Relaxed point defects in Sb2SiTe4 (R-3m)

Each is one defect in a periodic cell, named by the atoms that it adds and removes. Nearby atoms may have rearranged, and its site needn't be the most stable one. Unless it was free, the lattice is the bulk crystal's, which may come from another functional.

One interstitial N atom (NSb14Si7Te28, charge -1), loosely relaxed in HSE06:
50
Lattice="-10.5496 3.6545 0 -2.1099 10.9635 0 0 -4.8727 -13.7572" pbc="T T T"
Si -6.43 -1.09 -13.726
Si -4.279 2.464 -13.72
N -2.915 -3.098 -13.187
Te -8.453 0.018 -12.17
Te -2.085 3.65 -12.195
Te -4.271 0.036 -12.14
Te -10.61 3.647 -12.069
Te -6.324 3.617 -12.069
Te -8.46 7.35 -12.123
Te -3.866 6.885 -11.86
Sb -6.378 1.29 -10.245
Sb -8.613 4.838 -10.246
Sb -2.154 1.168 -10.074
Sb -10.556 8.521 -10.079
Sb -6.443 8.426 -10.04
Sb -10.512 1.307 -9.936
Sb -4.309 4.673 -9.698
Te -10.55 6.105 -8.419
Te -8.378 9.624 -8.364
Te -2.076 -1.169 -8.339
Te -8.392 2.525 -8.344
Te -6.331 6.076 -8.263
Te -4.285 2.265 -8.201
Te -2.051 6.065 -8.248
Te -6.417 3.699 -5.463
Te -2.157 3.68 -5.462
Te -4.214 7.441 -5.477
Te -4.261 -0.036 -5.38
Te -10.584 3.765 -5.397
Te -10.636 10.926 -5.407
Te -8.48 7.342 -5.328
Sb -4.228 4.989 -3.937
Sb -6.468 1.207 -3.786
Sb -2.103 1.307 -3.722
Sb -8.528 4.936 -3.655
Sb -2.172 8.534 -3.55
Sb -6.379 8.588 -3.642
Sb -10.497 8.588 -3.474
Te -4.419 2.642 -1.868
Te -2.129 6.216 -1.67
Te -8.456 9.738 -1.672
Te -8.399 2.423 -1.628
Te -10.567 6.091 -1.597
Te -6.369 6.122 -1.557
Te -4.199 9.79 -1.58
Si -2.485 3.333 -0.094
Si -10.685 11.062 -0.056
Si -6.163 11.589 -0.103
Si -8.392 7.265 -0.024
Si -2.096 10.845 -0.001

One interstitial N atom (NSb14Si7Te28, charge -2, atomic moments summing to 0.6 μB), loosely relaxed in HSE06:
50
Lattice="-10.5496 3.6545 0 -2.1099 10.9635 0 0 -4.8727 -13.7572" pbc="T T T"
Si -6.453 -1.074 -13.745
Si -8.351 2.382 -13.713
Si -4.307 2.473 -13.706
Si -2.135 5.986 -13.611
N -2.871 -3.012 -13.341
Te -8.466 0.004 -12.17
Te -4.261 0.04 -12.161
Te -2.109 3.63 -12.196
Te -10.619 3.57 -12.063
Te -6.31 3.587 -12.065
Te -8.468 7.309 -12.112
Te -4.053 6.885 -11.737
Sb -8.601 4.79 -10.258
Sb -6.293 1.281 -10.162
Sb -6.405 8.402 -10.111
Sb -10.474 8.474 -10.077
Sb -2.182 1.119 -10.049
Sb -10.511 1.217 -9.922
Sb -4.099 4.823 -9.627
Te -10.54 6.067 -8.424
Te -8.395 9.594 -8.363
Te -2.06 -1.209 -8.346
Te -8.386 2.499 -8.343
Te -6.276 6.1 -8.315
Te -4.259 2.107 -8.167
Te -1.962 6.071 -8.124
Te -6.434 3.707 -5.527
Te -2.164 3.662 -5.468
Te -4.241 7.473 -5.488
Te -4.307 -0.06 -5.373
Te -10.614 3.775 -5.408
Te -10.649 10.956 -5.413
Te -8.489 7.353 -5.311
Sb -4.263 4.979 -3.999
Sb -6.459 1.243 -3.794
Sb -2.112 1.318 -3.714
Sb -8.567 4.965 -3.652
Sb -2.191 8.533 -3.562
Sb -6.374 8.626 -3.582
Sb -10.481 8.606 -3.468
Te -4.449 2.688 -1.956
Te -2.151 6.222 -1.704
Te -8.451 9.772 -1.677
Te -8.467 2.436 -1.596
Te -10.568 6.127 -1.643
Te -4.242 9.779 -1.58
Te -6.383 6.101 -1.549
Si -2.463 3.41 -0.175
Si -6.096 11.66 -0.182
Si -10.743 11.081 -0.071

One interstitial N atom (NSb14Si7Te28, charge -3), loosely relaxed in HSE06:
50
Lattice="-10.5496 3.6545 0 -2.1099 10.9635 0 0 -4.8727 -13.7572" pbc="T T T"
Si -4.337 2.656 -13.733
Si -12.497 9.62 -13.743
Si -2.794 -1.566 -13.466
Si -5.692 -1.521 -13.477
Si -6.352 6.792 -13.343
N -4.262 -2.435 -13.003
Te -2.108 3.666 -12.196
Te -8.431 -0.053 -12.053
Te -4.267 0.408 -12.148
Te -6.331 3.653 -12.099
Te -10.629 3.548 -12.047
Te -3.936 7.086 -12.038
Te -8.699 7.047 -11.922
Sb -10.483 1.166 -10.11
Sb -6.433 1.315 -10.059
Sb -8.726 4.72 -10.141
Sb -6.446 8.444 -10.054
Sb -10.638 8.584 -10.071
Sb -2.127 1.169 -9.991
Sb -4.287 4.831 -10.011
Te -2.145 -1.246 -8.388
Te -6.31 6.121 -8.364
Te -8.414 9.675 -8.355
Te -4.223 2.412 -8.285
Te -10.555 6.03 -8.307
Te -2.105 6.057 -8.291
Te -8.452 2.331 -8.202
Te -6.368 3.671 -5.59
Te -4.193 0.003 -5.54
Te -2.07 3.693 -5.516
Te -4.185 7.493 -5.455
Te -10.475 3.659 -5.442
Te -10.558 10.871 -5.435
Te -8.415 7.282 -5.301
Sb -6.286 1.24 -3.982
Sb -4.189 4.867 -3.959
Sb -2.049 1.252 -3.87
Sb -8.513 4.917 -3.621
Sb -6.211 8.515 -3.643
Sb -10.446 8.62 -3.498
Sb -2.078 8.546 -3.436
Te -4.181 2.571 -2.146
Te -10.424 6.069 -1.658
Te -2.137 6.132 -1.663
Te -6.286 6.216 -1.682
Te -4.125 9.859 -1.689
Te -8.447 9.743 -1.625
Te -10.469 13.284 -1.569
Si -8.368 7.305 -0.238
Si -10.717 10.955 -0.103
